Relaxed structures from a DFT study of B on Si's site next to N on C's site in SiC (F-43m)

They can include metastable forms and reference structures, such as a clean host or a free molecule. Learned potentials proposed many of the starting structures, and made any amorphous part.

A periodic cell (BC127NSi127), relaxed in HSE06:
256
Lattice="-8.6979 8.6979 8.6979 8.6979 -8.6979 8.6979 8.6979 8.6979 -8.6979" pbc="T T T"
Si 8.696 8.697 -8.694
C 7.607 7.614 -7.605
Si 8.698 6.523 -6.524
Si 6.517 8.703 -6.512
C 7.609 5.439 -5.435
C 5.429 7.634 -5.412
C 9.781 7.612 -5.435
C 7.587 9.792 -5.412
C 5.409 11.957 -5.408
Si 8.697 4.349 -4.35
Si 4.35 4.349 -4.35
Si 6.52 6.53 -4.345
Si 4.347 8.732 -4.298
Si 8.691 8.701 -4.345
Si 6.489 10.873 -4.298
C 3.261 3.261 -3.262
C 11.959 3.262 -3.261
C 5.437 5.435 -3.261
C 9.783 5.438 -3.262
C 3.265 7.608 -3.258
C 7.602 7.619 -3.258
C 5.371 9.85 -3.151
Si 4.348 2.174 -2.175
Si 13.046 2.175 -2.174
Si 2.173 4.349 -2.173
Si 6.524 4.348 -2.175
Si 10.871 4.35 -2.175
Si 4.352 6.522 -2.171
Si 8.694 6.527 -2.173
Si 2.226 8.732 -2.176
Si 6.516 8.705 -2.159
B 4.552 10.669 -1.971
C 3.372 9.85 -1.152
C 5.371 11.849 -1.152
C 3.26 1.087 -1.085
C 11.957 1.085 -1.087
C 1.084 3.262 -1.083
C 5.435 3.261 -1.088
C 9.785 3.26 -1.088
C 3.262 5.435 -1.087
C 7.611 5.434 -1.088
C 1.111 7.634 -1.094
C 5.443 7.601 -1.08
C 1.115 11.957 -1.114
C 3.264 14.106 -1.114
C 1.088 16.306 -1.087
Si 13.046 0.002 0.003
Si 2.17 2.174 0.004
Si 6.522 2.173 -0.001
Si 10.872 2.174 0
Si 4.348 4.347 0
Si 8.697 4.348 -0.002
Si -0.003 4.351 0.005
Si 2.178 6.53 -0.003
Si 6.526 6.519 0.003
Si 0.011 8.704 -0.006
Si 4.364 8.705 -0.007
Si 2.226 10.874 -0.034
Si 6.516 10.857 -0.007
Si 0.014 13.044 -0.012
Si 4.347 12.995 -0.034
Si 2.177 15.207 -0.012
C 11.958 -1.078 1.097
C 1.08 1.087 1.095
C 5.436 1.084 1.087
C 9.785 1.087 1.09
C 14.131 1.09 1.092
C -1.096 3.262 1.097
C 3.26 3.26 1.088
C 7.609 3.261 1.086
C 11.958 3.262 1.087
C 1.088 5.439 1.086
C 5.435 5.434 1.088
C 9.783 5.438 1.084
C -1.082 7.614 1.084
C 3.265 7.619 1.079
C 7.612 7.609 1.089
C 1.111 9.792 1.064
C 5.443 9.778 1.097
C -1.078 11.96 1.078
C 3.265 11.956 1.09
C 1.09 14.131 1.084
Si 8.698 -2.174 2.175
Si 13.047 -2.162 2.188
Si 2.172 -0.005 2.172
Si 6.524 -0.004 2.173
Si 10.875 0.012 2.189
Si -0.013 2.174 2.188
Si 4.348 2.172 2.174
Si 8.696 2.176 2.173
Si 13.044 2.177 2.179
Si -2.187 4.346 2.189
Si 2.173 4.349 2.174
Si 6.521 4.348 2.174
Si 10.868 4.353 2.168
Si -0.001 6.523 2.175
Si 4.35 6.527 2.171
Si 8.697 6.524 2.174
Si -2.171 8.697 2.173
Si 2.178 8.701 2.168
Si 6.526 8.695 2.179
Si 0.013 10.872 2.162
Si 4.352 10.869 2.176
Si -2.17 13.049 2.172
Si 2.178 13.043 2.172
C 11.959 -3.26 3.263
C 5.436 -1.095 3.254
C 9.788 -1.084 3.265
C 3.261 1.083 3.259
C 7.613 1.087 3.262
C 11.962 1.114 3.29
C 1.085 3.262 3.263
C 5.435 3.26 3.262
C 9.781 3.268 3.258
C -1.091 5.433 3.265
C 3.261 5.438 3.259
C 7.607 5.438 3.26
C 11.953 5.44 3.258
C -3.262 7.608 3.262
C 1.088 7.612 3.258
C 5.435 7.61 3.264
C -1.08 9.785 3.254
C 3.262 9.784 3.263
C -3.258 11.96 3.259
C 1.088 11.96 3.26
C 3.261 14.133 3.26
Si 4.35 -4.348 4.349
Si 8.697 -4.348 4.348
Si 2.174 -2.174 4.348
Si 6.528 -2.172 4.347
Si 4.349 -0.004 4.345
Si 2.174 2.173 4.348
Si 6.523 2.174 4.348
Si 4.348 4.35 4.348
Si 8.691 4.353 4.345
Si 2.173 6.524 4.349
Si 6.521 6.524 4.35
Si -4.349 8.698 4.349
Si -0.003 8.693 4.347
Si -2.171 10.872 4.345
Si 2.173 10.871 4.349
Si 10.876 -2.172 4.352
Si 8.712 0.012 4.351
Si 10.88 2.216 4.357
Si -0.003 4.345 4.353
Si 13.005 4.34 4.357
Si -2.187 6.509 4.352
Si 4.348 8.697 4.35
N 11.864 3.357 5.341
C 7.611 -5.435 5.437
C 5.44 -3.259 5.436
C 9.786 -3.26 5.436
C 3.263 -1.088 5.435
C 7.62 -1.078 5.435
C 1.088 1.086 5.437
C 5.436 1.085 5.434
C 9.813 1.114 5.439
C -1.085 3.258 5.44
C 3.262 3.262 5.436
C 7.61 3.262 5.435
C -3.288 5.408 5.439
C 1.085 5.435 5.436
C 5.435 5.436 5.438
C 9.781 5.44 5.43
C -1.096 7.601 5.435
C 3.26 7.609 5.437
C 7.609 7.612 5.437
C -3.26 9.785 5.434
C 1.084 9.781 5.436
C 5.435 9.786 5.437
C -1.086 11.958 5.435
Si 8.697 -6.523 6.526
Si 6.527 -4.345 6.524
Si 4.351 -2.174 6.523
Si 8.711 -2.162 6.523
Si 2.176 -0.001 6.523
Si 6.526 0.002 6.523
Si 0.001 2.171 6.527
Si 4.349 2.175 6.523
Si 8.703 2.177 6.521
Si -2.209 4.298 6.522
Si 2.174 4.35 6.525
Si 6.523 4.349 6.524
Si 10.88 4.341 6.482
Si -4.352 6.518 6.521
Si -0.013 6.51 6.524
Si 4.348 6.524 6.526
Si 8.696 6.525 6.522
Si -6.524 8.698 6.524
Si -2.177 8.694 6.523
Si 2.17 8.693 6.524
Si 6.522 8.699 6.525
Si -0.001 10.87 6.523
C 7.61 -7.611 7.613
C 5.438 -5.434 7.611
C 3.263 -3.262 7.61
C 7.618 -3.254 7.611
C 1.089 -1.088 7.61
C 5.439 -1.087 7.611
C -1.078 1.08 7.617
C 3.262 1.088 7.61
C 7.615 1.09 7.607
C 1.088 3.261 7.611
C 5.436 3.264 7.612
C -1.111 5.412 7.604
C 3.261 5.439 7.615
C 7.613 5.435 7.611
C -3.265 7.606 7.607
C 1.08 7.603 7.611
C 5.436 7.611 7.613
C -1.088 9.782 7.611
Si 6.521 -6.523 8.701
Si 4.349 -4.349 8.698
Si 2.175 -2.174 8.696
Si 6.527 -2.173 8.699
Si 0.004 -0.003 8.7
Si 4.35 0.001 8.697
Si 2.175 2.175 8.698
Si 6.526 2.175 8.696
Si -0.007 4.345 8.695
Si 4.349 4.353 8.702
Si -2.18 6.512 8.692
Si 2.172 6.526 8.703
Si 6.524 6.525 8.701
Si -4.35 8.694 8.696
Si -0.002 8.694 8.699
C 5.436 -3.262 9.788
C 3.262 -1.086 9.784
C 1.089 1.088 9.786
C 5.439 1.087 9.785
C -1.096 3.258 9.777
C 3.263 3.263 9.786
C -3.269 5.412 9.761
C 1.084 5.435 9.784
C 5.436 5.443 9.793
C -5.437 7.601 9.776
C -1.091 7.605 9.782
Si 4.347 -2.173 10.871
Si 2.175 0.002 10.872
Si -0.004 2.173 10.869
Si 4.351 2.175 10.872
Si -2.178 4.345 10.866
Si 2.174 4.35 10.872
Si -4.349 6.51 10.86
C 1.085 -1.084 11.958
C -1.087 1.088 11.962
C 3.263 1.088 11.96
C -3.261 3.261 11.961
C 1.085 3.262 11.957
C -1.089 5.435 11.956
Si 2.17 -2.168 13.043
Si -0.001 0.002 13.048
Si -2.174 2.175 13.048
Si 2.173 2.175 13.046
C 3.261 -1.088 14.133
C 1.087 1.088 14.136

A periodic cell (BC127NSi127), relaxed in DD-r2SCAN (15.3% exact exchange):
256
Lattice="-8.6886 8.6886 8.6886 8.6886 -8.6886 8.6886 8.6886 8.6886 -8.6886" pbc="T T T"
Si 8.686 8.688 -8.685
C 7.598 7.606 -7.596
Si 8.688 6.516 -6.517
Si 6.51 8.695 -6.504
C 7.601 5.434 -5.429
C 5.422 7.626 -5.406
C 9.77 7.604 -5.429
C 7.578 9.782 -5.406
C 5.403 11.944 -5.402
Si 4.345 4.344 -4.345
Si 8.687 4.345 -4.345
Si 6.512 6.523 -4.34
Si 4.341 8.722 -4.293
Si 8.681 8.692 -4.34
Si 6.482 10.863 -4.293
C 11.945 3.259 -3.258
C 5.43 5.429 -3.258
C 9.772 5.432 -3.258
C 3.261 7.6 -3.254
C 7.594 7.61 -3.254
C 5.367 9.837 -3.148
Si 4.343 2.172 -2.172
Si 13.031 2.173 -2.171
Si 2.17 4.344 -2.17
Si 6.516 4.343 -2.173
Si 10.859 4.345 -2.172
Si 4.346 6.515 -2.169
Si 8.685 6.519 -2.171
Si 2.222 8.722 -2.174
Si 6.51 8.694 -2.156
B 4.552 10.652 -1.963
C 3.255 1.086 -1.084
C 11.944 1.084 -1.085
C 1.082 3.258 -1.082
C 5.429 3.257 -1.086
C 9.774 3.257 -1.086
C 3.257 5.429 -1.085
C 7.602 5.428 -1.086
C 1.109 7.626 -1.093
C 5.436 7.593 -1.079
C 3.367 9.837 -1.148
C 5.367 11.837 -1.148
C 1.113 11.944 -1.113
C 3.26 14.091 -1.113
C 1.086 16.288 -1.086
Si 13.031 0.002 0.004
Si 2.167 2.172 0.005
Si 6.514 2.17 -0.001
Si 10.859 2.172 0
Si 15.202 2.173 0.004
Si -0.003 4.346 0.005
Si 4.342 4.343 0.001
Si 8.687 4.343 -0.002
Si 2.175 6.523 -0.003
Si 6.518 6.512 0.003
Si 0.011 8.694 -0.005
Si 4.359 8.694 -0.005
Si 6.51 10.845 -0.005
Si 2.222 10.863 -0.033
Si 0.013 13.031 -0.012
Si 4.341 12.982 -0.033
Si 2.173 15.191 -0.012
C 11.945 -1.077 1.096
C 1.078 1.086 1.094
C 5.429 1.083 1.086
C 9.774 1.086 1.089
C 14.115 1.09 1.091
C -1.096 3.259 1.096
C 3.256 3.257 1.088
C 7.6 3.258 1.085
C 11.945 3.259 1.087
C 1.086 5.434 1.086
C 5.429 5.428 1.087
C 9.771 5.433 1.082
C -1.081 7.606 1.083
C 3.261 7.61 1.079
C 7.603 7.601 1.088
C 1.109 9.782 1.063
C 5.436 9.768 1.096
C -1.077 11.948 1.078
C 3.261 11.943 1.089
C 1.088 14.116 1.083
Si 8.688 -2.171 2.173
Si 13.032 -2.16 2.186
Si 2.169 -0.005 2.17
Si 6.516 -0.003 2.171
Si 10.862 0.012 2.187
Si -0.013 2.172 2.186
Si 4.343 2.17 2.172
Si 8.686 2.174 2.171
Si 13.029 2.175 2.178
Si -2.185 4.342 2.187
Si 2.17 4.345 2.172
Si 6.513 4.343 2.172
Si 10.855 4.349 2.166
Si -0.002 6.516 2.173
Si 4.344 6.519 2.17
Si 8.687 6.517 2.172
Si -2.17 8.688 2.171
Si 2.175 8.692 2.166
Si 6.518 8.686 2.178
Si 0.013 10.861 2.16
Si 4.346 10.858 2.174
Si -2.168 13.035 2.17
Si 2.175 13.029 2.17
C 11.946 -3.257 3.26
C 5.43 -1.093 3.251
C 9.777 -1.082 3.262
C 3.257 1.082 3.256
C 7.604 1.086 3.259
C 11.948 1.113 3.287
C 1.083 3.258 3.26
C 5.429 3.257 3.259
C 9.769 3.264 3.254
C -1.091 5.427 3.262
C 3.257 5.432 3.257
C 7.597 5.433 3.256
C 11.94 5.435 3.254
C -3.259 7.6 3.259
C 1.086 7.604 3.255
C 5.429 7.602 3.261
C -1.08 9.775 3.251
C 3.258 9.774 3.26
C -3.255 11.947 3.256
C 1.087 11.947 3.257
C 3.257 14.117 3.257
Si 4.345 -4.343 4.345
Si 8.687 -4.343 4.344
Si 2.171 -2.172 4.343
Si 6.52 -2.17 4.343
Si 10.863 -2.169 4.348
Si 4.344 -0.004 4.341
Si 8.702 0.012 4.347
Si 2.171 2.171 4.344
Si 6.515 2.172 4.344
Si -0.004 4.341 4.348
Si 4.343 4.345 4.344
Si 8.681 4.349 4.34
Si -2.185 6.502 4.347
Si 2.17 6.517 4.344
Si 6.513 6.517 4.346
Si -4.345 8.689 4.344
Si -0.003 8.684 4.343
Si 4.342 8.688 4.346
Si -2.169 10.86 4.341
Si 2.17 10.859 4.345
Si 10.867 2.215 4.352
Si 12.989 4.337 4.352
N 11.844 3.36 5.329
C 7.603 -5.429 5.432
C 11.945 -5.43 5.43
C 5.433 -3.255 5.431
C 9.775 -3.257 5.431
C 3.258 -1.087 5.43
C 7.611 -1.077 5.43
C 1.086 1.085 5.431
C 5.43 1.084 5.429
C 9.802 1.113 5.433
C -1.085 3.255 5.434
C 3.257 3.259 5.43
C 7.602 3.259 5.43
C -3.286 5.402 5.433
C 1.083 5.429 5.431
C 5.429 5.431 5.432
C 9.769 5.435 5.425
C -1.096 7.593 5.43
C 3.256 7.601 5.432
C 7.6 7.604 5.431
C -3.258 9.774 5.429
C 1.082 9.771 5.431
C 5.429 9.775 5.432
C -1.086 11.946 5.43
Si 8.687 -6.516 6.519
Si 6.52 -4.34 6.517
Si 4.345 -2.171 6.516
Si 8.701 -2.16 6.517
Si 2.173 0 6.516
Si 6.519 0.002 6.516
Si 0.001 2.169 6.52
Si 4.344 2.173 6.516
Si 8.693 2.175 6.514
Si -2.207 4.293 6.515
Si 2.171 4.345 6.518
Si 6.515 4.345 6.517
Si 10.867 4.337 6.474
Si -4.348 6.511 6.514
Si -0.013 6.503 6.517
Si 4.343 6.517 6.519
Si 8.686 6.518 6.515
Si -6.518 8.689 6.517
Si -2.175 8.685 6.516
Si 2.167 8.684 6.517
Si 6.514 8.69 6.519
Si -0.002 10.859 6.516
C 7.601 -7.602 7.606
C 5.431 -5.428 7.603
C 3.259 -3.258 7.602
C 7.609 -3.251 7.603
C 1.087 -1.087 7.602
C 5.432 -1.085 7.603
C -1.077 1.079 7.61
C 3.258 1.087 7.602
C 7.606 1.09 7.599
C 1.086 3.258 7.604
C 5.43 3.26 7.605
C -1.11 5.407 7.596
C 3.257 5.433 7.607
C 7.604 5.43 7.603
C -3.263 7.598 7.599
C 1.078 7.595 7.603
C 5.429 7.603 7.606
C -1.088 9.772 7.603
Si 4.344 -4.344 8.689
Si 2.172 -2.171 8.687
Si 6.519 -2.171 8.69
Si 0.004 -0.003 8.692
Si 4.345 0.001 8.688
Si 2.173 2.173 8.689
Si 6.519 2.173 8.687
Si -0.007 4.341 8.686
Si 4.344 4.348 8.693
Si -2.179 6.505 8.683
Si 2.169 6.519 8.694
Si 6.516 6.518 8.692
Si -4.346 8.685 8.687
Si -0.002 8.685 8.69
C 5.429 -3.259 9.778
C 3.258 -1.084 9.773
C 1.087 1.087 9.776
C 5.432 1.086 9.774
C -1.094 3.254 9.768
C 3.258 3.259 9.776
C -3.266 5.407 9.752
C 1.082 5.43 9.774
C 5.43 5.438 9.782
C -5.432 7.593 9.766
C -1.09 7.597 9.772
Si -4.345 6.503 10.849
Si 4.342 -2.17 10.859
Si 2.172 0.002 10.86
Si -0.004 2.171 10.858
Si 4.345 2.173 10.86
Si -2.176 4.341 10.855
Si 2.171 4.346 10.861
C 1.083 -1.082 11.945
C -1.086 1.087 11.949
C 3.259 1.087 11.947
C -3.258 3.258 11.948
C 1.083 3.259 11.945
C -1.088 5.43 11.944
Si 2.166 -2.165 13.028
Si -0.002 0.002 13.034
Si -2.173 2.173 13.035
Si 2.17 2.173 13.032
C 3.256 -1.086 14.118
C 1.085 1.087 14.121

A periodic cell (BC127NSi127), relaxed in r2SCAN:
256
Lattice="-8.7133 8.7133 8.7133 8.7133 -8.7133 8.7133 8.7133 8.7133 -8.7133" pbc="T T T"
Si 8.711 8.712 -8.709
C 7.62 7.628 -7.618
Si 8.712 6.535 -6.536
Si 6.528 8.719 -6.523
C 7.622 5.449 -5.445
C 5.438 7.648 -5.422
C 9.798 7.625 -5.445
C 7.6 9.81 -5.422
C 5.418 11.978 -5.417
Si 4.357 4.357 -4.357
Si 8.712 4.357 -4.358
Si 6.531 6.542 -4.353
Si 8.706 8.717 -4.353
Si 4.354 8.747 -4.305
Si 6.5 10.894 -4.305
C 11.979 3.268 -3.267
C 5.446 5.445 -3.267
C 9.8 5.448 -3.268
C 3.27 7.622 -3.264
C 7.616 7.632 -3.263
C 5.382 9.866 -3.157
Si 4.355 2.178 -2.179
Si 13.068 2.179 -2.177
Si 2.177 4.357 -2.177
Si 6.534 4.355 -2.179
Si 10.89 4.358 -2.178
Si 4.359 6.534 -2.175
Si 8.71 6.538 -2.177
Si 2.229 8.747 -2.18
Si 6.528 8.719 -2.162
B 4.564 10.683 -1.969
C 3.377 9.866 -1.152
C 5.382 11.87 -1.152
C 3.265 1.089 -1.087
C 11.978 1.088 -1.088
C 1.085 3.268 -1.085
C 5.444 3.267 -1.089
C 9.801 3.266 -1.089
C 3.267 5.445 -1.088
C 7.624 5.444 -1.089
C 1.112 7.648 -1.096
C 5.452 7.614 -1.082
C 1.116 11.978 -1.116
C 3.269 14.131 -1.116
C 1.089 16.335 -1.089
Si 13.068 0.002 0.004
Si 2.173 2.178 0.005
Si 6.533 2.177 -0.001
Si 10.89 2.178 0
Si 15.245 2.179 0.004
Si -0.003 4.359 0.005
Si 4.355 4.355 0.001
Si 8.712 4.356 -0.002
Si 2.181 6.542 -0.003
Si 6.537 6.53 0.003
Si 0.011 8.719 -0.005
Si 4.371 8.719 -0.005
Si 2.229 10.894 -0.033
Si 6.528 10.876 -0.005
Si 4.354 13.019 -0.033
Si 0.013 13.068 -0.011
Si 2.18 15.234 -0.011
C 11.979 -1.08 1.099
C 1.081 1.089 1.097
C 5.445 1.087 1.089
C 9.802 1.089 1.092
C 14.155 1.093 1.094
C -1.099 3.268 1.099
C 3.265 3.266 1.091
C 7.621 3.267 1.088
C 11.979 3.269 1.09
C 1.089 5.449 1.089
C 5.444 5.444 1.09
C 9.799 5.448 1.086
C -1.084 7.628 1.086
C 3.27 7.632 1.082
C 7.625 7.623 1.091
C 1.112 9.81 1.066
C 5.452 9.796 1.099
C -1.08 11.982 1.081
C 3.27 11.978 1.092
C 1.091 14.156 1.086
Si 8.713 -2.177 2.179
Si 13.069 -2.166 2.192
Si 2.175 -0.005 2.176
Si 6.535 -0.003 2.177
Si 10.893 0.012 2.193
Si -0.014 2.178 2.192
Si 4.355 2.176 2.178
Si 8.71 2.18 2.177
Si 13.066 2.182 2.184
Si -2.191 4.355 2.193
Si 2.176 4.357 2.179
Si 6.532 4.356 2.178
Si 10.886 4.362 2.172
Si -0.002 6.535 2.179
Si 4.357 6.538 2.176
Si 8.711 6.536 2.178
Si -2.176 8.712 2.177
Si 2.181 8.717 2.172
Si 6.537 8.711 2.184
Si 0.013 10.892 2.166
Si 4.359 10.889 2.18
Si -2.174 13.072 2.176
Si 2.181 13.067 2.176
C 11.98 -3.266 3.269
C 5.445 -1.096 3.261
C 9.805 -1.085 3.271
C 3.266 1.085 3.265
C 7.626 1.089 3.268
C 11.982 1.116 3.296
C 1.087 3.268 3.269
C 5.444 3.266 3.268
C 9.796 3.274 3.263
C -1.094 5.443 3.271
C 3.266 5.448 3.266
C 7.619 5.448 3.266
C 11.974 5.451 3.263
C -3.269 7.622 3.268
C 1.089 7.625 3.265
C 5.444 7.623 3.27
C -1.083 9.802 3.261
C 3.267 9.802 3.269
C -3.265 11.981 3.265
C 1.09 11.981 3.266
C 3.267 14.158 3.266
Si 4.357 -4.356 4.357
Si 8.712 -4.355 4.357
Si 2.177 -2.178 4.356
Si 6.539 -2.176 4.355
Si 10.894 -2.176 4.361
Si 4.356 -0.004 4.353
Si 8.727 0.012 4.359
Si 2.177 2.177 4.356
Si 6.534 2.178 4.356
Si 10.897 2.22 4.364
Si -0.004 4.353 4.361
Si 4.355 4.358 4.356
Si 8.706 4.362 4.352
Si 13.027 4.35 4.364
Si -2.191 6.521 4.359
Si 2.176 6.535 4.357
Si 6.532 6.536 4.358
Si -4.357 8.714 4.356
Si -0.003 8.708 4.355
Si 4.355 8.713 4.358
Si -2.175 10.891 4.353
Si 2.177 10.89 4.357
N 11.879 3.369 5.345
C 7.624 -5.445 5.447
C 11.979 -5.446 5.446
C 5.449 -3.265 5.446
C 9.803 -3.266 5.446
C 3.268 -1.09 5.445
C 7.633 -1.08 5.445
C 1.089 1.088 5.447
C 5.445 1.088 5.444
C 9.83 1.116 5.449
C -1.088 3.264 5.45
C 3.267 3.268 5.446
C 7.623 3.269 5.445
C -3.295 5.418 5.449
C 1.087 5.444 5.446
C 5.444 5.446 5.448
C 9.796 5.451 5.44
C -1.099 7.615 5.445
C 3.265 7.623 5.447
C 7.621 7.626 5.446
C -3.267 9.802 5.444
C 1.086 9.799 5.446
C 5.444 9.803 5.447
C -1.089 11.98 5.445
Si 8.712 -6.534 6.538
Si 6.538 -4.353 6.536
Si 4.358 -2.178 6.535
Si 8.726 -2.166 6.535
Si 2.179 0 6.534
Si 6.537 0.002 6.535
Si 0.001 2.175 6.539
Si 4.356 2.179 6.535
Si 8.718 2.182 6.532
Si -2.213 4.305 6.534
Si 2.177 4.357 6.537
Si 6.534 4.357 6.536
Si 10.897 4.35 6.494
Si -4.361 6.53 6.532
Si -0.013 6.521 6.535
Si 4.355 6.536 6.538
Si 8.71 6.537 6.534
Si -6.537 8.714 6.536
Si -2.181 8.71 6.535
Si 2.173 8.709 6.536
Si 6.533 8.715 6.537
Si -0.002 10.89 6.535
C 7.622 -7.624 7.627
C 5.447 -5.444 7.625
C 3.268 -3.267 7.624
C 7.63 -3.26 7.625
C 1.09 -1.09 7.624
C 5.448 -1.088 7.624
C -1.08 1.082 7.632
C 3.268 1.09 7.624
C 7.628 1.093 7.621
C 1.089 3.267 7.625
C 5.445 3.269 7.626
C -1.114 5.422 7.618
C 3.266 5.449 7.628
C 7.626 5.446 7.624
C -3.272 7.619 7.621
C 1.081 7.617 7.625
C 5.445 7.625 7.627
C -1.091 9.8 7.624
Si 4.356 -4.356 8.714
Si 2.178 -2.178 8.711
Si 6.538 -2.177 8.715
Si 0.004 -0.003 8.716
Si 4.357 0.001 8.712
Si 2.179 2.179 8.714
Si 6.537 2.179 8.712
Si -0.007 4.353 8.71
Si 4.356 4.361 8.718
Si -2.185 6.523 8.708
Si 2.175 6.537 8.719
Si 6.535 6.537 8.717
Si -4.358 8.71 8.712
Si -0.003 8.71 8.715
C 5.445 -3.268 9.806
C 3.267 -1.087 9.801
C 1.09 1.09 9.804
C 5.448 1.089 9.802
C -1.098 3.264 9.795
C 3.268 3.269 9.804
C -3.275 5.422 9.779
C 1.085 5.445 9.802
C 5.445 5.453 9.81
C -5.448 7.615 9.794
C -1.093 7.618 9.8
Si 4.354 -2.176 10.89
Si 2.178 0.002 10.891
Si -0.004 2.177 10.889
Si 4.358 2.179 10.891
Si -2.183 4.353 10.886
Si 2.177 4.358 10.892
Si -4.358 6.521 10.88
C 1.086 -1.085 11.979
C -1.089 1.09 11.983
C 3.268 1.09 11.981
C -3.268 3.267 11.982
C 1.086 3.268 11.979
C -1.091 5.445 11.978
Si 2.173 -2.172 13.066
Si -0.002 0.002 13.071
Si -2.179 2.179 13.072
Si 2.176 2.179 13.069
C 3.265 -1.089 14.159
C 1.088 1.09 14.161
